Relaxed structures: Pnnm Pd2B(010) on Cmce Ba5Sb4(201)

8 cells of Pd2B(010) on 1 of Ba5Sb4(201), with [100] along [010]; the film is strained by +1.5% and −3.6% in the plane and +2.2% along its normal. The learned potential PET-MAD placed the film on the substrate, for up to three pairs of terminations. DFT then relaxed up to 6 Å on each side of the interface, with the rest of the substrate held and the rest of the film rigid, and the same atoms of each slab alone.

The interface (40 B, 35 Ba, 80 Pd and 28 Sb atoms), relaxed in r2SCAN+rVV10:
183
Lattice="9.0642 0 0 -4.5321 12.7378 0 0 0 48" pbc="T T F"
Ba 2.633 9.724 7.104
Sb 0.315 12.526 7.216
Sb 3.376 5.767 7.304
Ba 2.077 1.709 7.663
Ba 0.069 5.9 7.955
Ba -1.652 9.95 8.171
Ba 5.981 3.023 8.536
Sb 5.758 6.663 8.629
Sb 4.684 11.755 8.633
Sb -0.021 3.378 10.186
Sb 1.016 8.467 10.191
Ba 1.606 12.134 10.336
Ba 2.968 5.243 10.778
Ba 4.581 9.145 10.998
Ba 1.557 0.425 11.388
Sb 4.517 2.219 11.582
Ba -1.54 6.299 11.81
Sb -0.974 9.924 11.77
Ba 7.524 2.616 13.385
Sb 4.532 6.725 13.535
Sb 3.509 11.718 13.469
Ba 1.54 8.46 13.922
Ba 0 12.454 14.189
Ba 2.992 3.711 14.456
Sb 0 5.446 14.843
Sb 1.024 0.453 14.909
Ba -2.992 9.554 14.993
Ba 6.073 5.872 16.569
Sb 5.556 2.236 16.653
Sb 0 9.981 16.718
Ba 2.992 11.715 17.106
Ba 0 2.972 17.373
Ba 1.54 6.967 17.639
Sb 4.532 8.701 18.027
Sb 3.509 3.708 18.093
Ba 2.992 0.072 18.177
Sb -1.024 5.491 19.837
Ba -1.54 9.127 19.752
Sb 0 0.498 19.902
Ba 6.072 2.232 20.29
Ba 4.532 6.227 20.556
Ba 2.992 10.222 20.823
Sb 0 11.956 21.211
Sb 1.023 6.963 21.276
Ba 1.54 3.327 21.36
Sb 5.573 8.729 22.945
Ba -2.987 12.416 22.919
Sb 4.49 3.787 23.253
Ba -1.604 5.531 23.451
Ba -0.094 9.511 23.668
Ba 5.956 0.719 24.099
Ba 2.893 6.646 24.197
Sb -0.169 2.534 24.286
Sb 3.563 10.253 24.322
Sb -0.832 11.759 26.127
Sb -0.302 6.64 26.524
Ba 0.581 0.064 26.6
Ba 1.863 3.738 26.805
Ba -2.889 8.981 26.796
Ba 6.392 3.861 26.896
Sb 4.033 6.432 27.242
Ba 1.824 9.459 27.215
Sb 6.555 0.371 27.897
Pd 4.175 1.697 28.79
Pd -0.55 11.29 28.81
Pd -0.42 5.043 28.901
Pd -0.547 7.978 28.968
Pd -0.503 1.748 29.116
Pd 3.921 11.413 29.198
Pd 3.877 4.754 29.268
Pd 3.898 8.173 29.259
B 0.567 3.406 29.729
B 5.049 6.475 29.735
B 5.043 0.065 29.761
B 0.619 6.545 29.85
B 0.319 9.669 29.802
B 5.081 9.752 29.822
B 0.672 0.219 29.856
B 5.07 3.233 29.866
Pd 1.85 1.852 30.414
Pd 6.261 4.903 30.527
Pd -2.799 11.303 30.539
Pd 6.199 1.681 30.64
Pd -2.859 8.091 30.598
Pd 1.538 11.213 30.641
Pd 1.596 4.949 30.731
Pd 1.573 8.173 30.698
Pd 3.909 0.147 31.537
Pd -0.612 3.361 31.527
Pd 8.526 0.177 31.65
Pd -0.633 6.534 31.592
Pd 3.934 6.517 31.59
Pd -0.672 9.693 31.599
Pd 3.913 9.731 31.591
Pd 3.977 3.325 31.661
B 2.788 1.745 32.358
B 7.366 1.767 32.412
B -1.731 4.93 32.375
B -1.771 8.1 32.43
B 2.823 8.127 32.425
B -1.751 11.309 32.414
B 2.788 11.319 32.401
B 2.833 4.936 32.454
Pd 1.713 0.176 33.239
Pd 6.218 0.171 33.214
Pd 1.677 3.326 33.217
Pd 6.253 3.346 33.248
Pd 6.209 6.496 33.235
Pd -2.868 9.717 33.229
Pd 1.686 9.719 33.25
Pd 1.711 6.538 33.255
Pd -0.582 1.752 34.21
Pd 3.963 1.751 34.162
Pd -0.563 4.934 34.166
Pd 3.947 4.933 34.226
Pd -0.595 8.119 34.204
Pd 3.961 8.122 34.189
Pd -0.585 11.306 34.192
Pd 3.957 11.31 34.174
B 0.534 0.157 35.013
B 5.066 0.157 35.013
B 0.534 3.341 35.013
B 5.066 3.341 35.013
B 0.534 6.525 35.013
B 5.066 6.525 35.013
B 0.534 9.71 35.013
B 5.066 9.71 35.013
Pd 1.652 1.747 35.845
Pd 6.184 1.747 35.845
Pd 1.652 4.932 35.845
Pd 6.184 4.932 35.845
Pd -2.88 8.116 35.845
Pd 1.652 8.116 35.845
Pd -2.88 11.301 35.845
Pd 1.652 11.301 35.845
Pd 3.914 0.155 36.794
Pd 8.446 0.155 36.794
Pd -0.618 3.34 36.794
Pd 3.914 3.34 36.794
Pd -0.618 6.524 36.794
Pd 3.914 6.524 36.794
Pd -0.618 9.709 36.794
Pd 3.914 9.709 36.794
B 2.809 1.748 37.632
B 7.341 1.748 37.632
B -1.723 4.932 37.632
B 2.809 4.932 37.632
B -1.723 8.117 37.632
B 2.809 8.117 37.632
B -1.723 11.301 37.632
B 2.809 11.301 37.632
Pd 1.674 0.156 38.425
Pd 6.206 0.156 38.425
Pd 1.674 3.341 38.425
Pd 6.206 3.341 38.425
Pd 1.674 6.525 38.425
Pd 6.206 6.525 38.425
Pd -2.858 9.709 38.425
Pd 1.674 9.709 38.425
Pd -0.596 1.749 39.442
Pd 3.936 1.749 39.442
Pd -0.596 4.933 39.442
Pd 3.936 4.933 39.442
Pd -0.596 8.118 39.442
Pd 3.936 8.118 39.442
Pd -0.596 11.302 39.442
Pd 3.936 11.302 39.442
B 0.534 0.156 40.257
B 5.066 0.156 40.257
B 0.534 3.34 40.257
B 5.066 3.34 40.257
B 0.534 6.524 40.257
B 5.066 6.524 40.257
B 0.534 9.709 40.257
B 5.066 9.709 40.257
Pd 1.649 1.747 40.923
Pd 6.181 1.747 40.923
Pd 1.649 4.931 40.923
Pd 6.181 4.931 40.923
Pd -2.883 8.115 40.923
Pd 1.649 8.115 40.923
Pd -2.883 11.3 40.923
Pd 1.649 11.3 40.923

The strained slab of Pnnm Pd2B(010) alone (40 B and 80 Pd atoms), relaxed in r2SCAN+rVV10:
120
Lattice="9.0642 0 0 -4.5321 12.7378 0 0 0 25.6" pbc="T T F"
Pd -0.613 1.742 6.947
Pd 3.919 1.742 6.947
Pd -0.613 4.926 6.947
Pd 3.919 4.926 6.947
Pd -0.613 8.111 6.947
Pd 3.919 8.111 6.947
Pd -0.613 11.295 6.947
Pd 3.919 11.295 6.947
B 0.541 0.15 7.566
B 5.073 0.15 7.566
B 0.541 3.334 7.566
B 5.073 3.334 7.566
B 0.541 6.519 7.566
B 5.073 6.519 7.566
B 0.541 9.703 7.566
B 5.073 9.703 7.566
Pd 1.637 1.746 8.403
Pd 6.17 1.746 8.403
Pd 1.637 4.931 8.403
Pd 6.17 4.931 8.403
Pd 1.637 8.115 8.403
Pd 6.17 8.115 8.403
Pd -2.895 11.3 8.403
Pd 1.637 11.3 8.403
Pd 3.901 0.155 9.373
Pd 8.433 0.155 9.373
Pd -0.631 3.339 9.373
Pd 3.901 3.339 9.373
Pd -0.631 6.524 9.373
Pd 3.901 6.524 9.373
Pd -0.631 9.708 9.373
Pd 3.901 9.708 9.373
B 2.787 1.751 10.203
B 7.319 1.751 10.203
B -1.746 4.935 10.203
B 2.786 4.935 10.203
B -1.746 8.12 10.203
B 2.787 8.12 10.203
B -1.746 11.304 10.203
B 2.786 11.304 10.203
Pd 1.665 0.159 11.011
Pd 6.197 0.159 11.011
Pd 1.665 3.344 11.011
Pd 6.197 3.344 11.011
Pd 1.665 6.528 11.011
Pd 6.197 6.528 11.011
Pd -2.867 9.713 11.011
Pd 1.665 9.713 11.011
Pd -0.595 1.749 11.975
Pd 3.937 1.749 11.975
Pd -0.595 4.933 11.975
Pd 3.937 4.933 11.975
Pd -0.595 8.118 11.975
Pd 3.937 8.118 11.975
Pd -0.595 11.302 11.975
Pd 3.937 11.302 11.975
B 0.517 0.153 12.793
B 5.05 0.153 12.793
B 0.517 3.338 12.793
B 5.05 3.338 12.793
B 0.517 6.522 12.793
B 5.05 6.522 12.793
B 0.518 9.706 12.793
B 5.05 9.706 12.793
Pd 1.635 1.744 13.625
Pd 6.167 1.744 13.625
Pd 1.635 4.928 13.625
Pd 6.167 4.928 13.625
Pd 1.635 8.113 13.625
Pd 6.167 8.113 13.625
Pd -2.897 11.297 13.625
Pd 1.635 11.297 13.625
Pd 3.897 0.152 14.574
Pd 8.43 0.152 14.574
Pd -0.635 3.336 14.574
Pd 3.897 3.336 14.574
Pd -0.635 6.521 14.574
Pd 3.897 6.521 14.574
Pd -0.635 9.705 14.574
Pd 3.897 9.705 14.574
B 2.792 1.744 15.411
B 7.324 1.744 15.411
B -1.74 4.929 15.411
B 2.792 4.929 15.411
B -1.74 8.113 15.411
B 2.792 8.113 15.411
B -1.74 11.298 15.411
B 2.792 11.298 15.411
Pd 1.657 0.153 16.204
Pd 6.189 0.153 16.204
Pd 1.657 3.337 16.204
Pd 6.189 3.337 16.204
Pd 1.657 6.521 16.204
Pd 6.189 6.521 16.204
Pd -2.875 9.706 16.204
Pd 1.657 9.706 16.204
Pd -0.613 1.746 17.221
Pd 3.919 1.746 17.221
Pd -0.613 4.93 17.221
Pd 3.919 4.93 17.221
Pd -0.613 8.114 17.221
Pd 3.919 8.114 17.221
Pd -0.613 11.299 17.221
Pd 3.919 11.299 17.221
B 0.517 0.152 18.036
B 5.049 0.152 18.036
B 0.517 3.337 18.036
B 5.049 3.337 18.036
B 0.517 6.521 18.036
B 5.049 6.521 18.036
B 0.517 9.705 18.036
B 5.049 9.705 18.036
Pd 1.632 1.743 18.703
Pd 6.164 1.743 18.703
Pd 1.632 4.928 18.703
Pd 6.164 4.928 18.703
Pd 1.632 8.112 18.703
Pd 6.164 8.112 18.703
Pd -2.9 11.296 18.703
Pd 1.632 11.296 18.703
